Crystal record: Sr3CaRu4P4 (I4mm)

Sr3CaRu4P4 was derived from SrRuP (P4/nmm; itself a constructed crystal) by replacing 25% of the Sr by Ca in an ordered pattern.

How was it computed?
Structure relaxed by r2SCAN in a DFT program. Relaxed separately: the hybrid HSE06, PBEsol and the machine-learned potential PET-OMat-S.

Computing times, on virtual CPUs of a shared Intel Xeon server
Method | k-points | One run
r2SCAN | 6×6×6 | 3.3 min on 2 CPUs
PBEsol | 6×6×6 | 2.5 min on 1 CPU
r2SCAN+SOC | 6×6×6 | 7.5 min on 2 CPUs
HSE06 | 6×6×6 | 3.1 min on 12 CPUs
PET-OMat-S | n/a | under 1 s on 1 CPU
PBEsol+DMFT (w2dynamics) | 6×6×6 | not given
One run is the wall time to compute the 12-atom cell from scratch, at fixed geometry with those k-points, plus any analysis of its bands, orbitals and charges, which differs between methods. DMFT's k-points and times are for primitive cells, which can have fewer atoms, and one run covers its bands and all the iterations of its loop.

The formation energy's elemental references include orthorhombic P. HSE06 tends to make a metal's bands too wide and its moments too large, so a GGA is often nearer to measurement. The density of states is a broadened average over interpolated bands, and can be 20% or more from the value at the Fermi level itself.

Where are the atoms?
data_Sr3CaRu4P4
_symmetry_space_group_name_H-M 'I4mm'
_symmetry_Int_Tables_number 107
_cell_length_a 5.674
_cell_length_b 5.674
_cell_length_c 17.727
_cell_angle_alpha 90
_cell_angle_beta 90
_cell_angle_gamma 90
loop_
_atom_site_label
_atom_site_fract_x
_atom_site_fract_y
_atom_site_fract_z
P1 0 0 0.185
P2 0 0 0.6843
P3 0 0.5 0.3179
Ca1 0 0 0.8896
Sr1 0 0 0.4017
Sr2 0 0.5 0.0994
Ru1 0.2503 0.2503 0.2512

What is known of its stability?
At 0 K, r2SCAN finds no imaginary vibration at the zone centre.

What does the calculation predict?
Property | r2SCAN | HSE06 | PBEsol | PET-OMat-S
Formation energy (eV/atom) | −0.948 | −0.979 | −0.879 | −0.846
Volume per atom (Å³) | 23.78 | 23.63 | 22.70 | 23.78
Bulk modulus (GPa) | n/a | n/a | 43 | 36
Density of states within 0.4 eV of E_F (states/eV per atom) | 0.51 | 0.40 | 0.56 | n/a
Shear modulus (GPa) | n/a | n/a | 35 | 31
Debye temperature from elasticity (K) | n/a | n/a | 303 | 288

It has no band gap in r2SCAN. It has none in HSE06 either. Dynamical mean-field theory (PBEsol+DMFT in w2dynamics; U = 4.7 eV and J = 0.62 eV on Ru d; a static U of 2 eV on P p) describes the paramagnet at 600 K. Such results depend on U and J, and some true Mott insulators stay metals. The paramagnet is a Fermi liquid. It has a mass enhancement of 1.0 and no large unscreened d moment.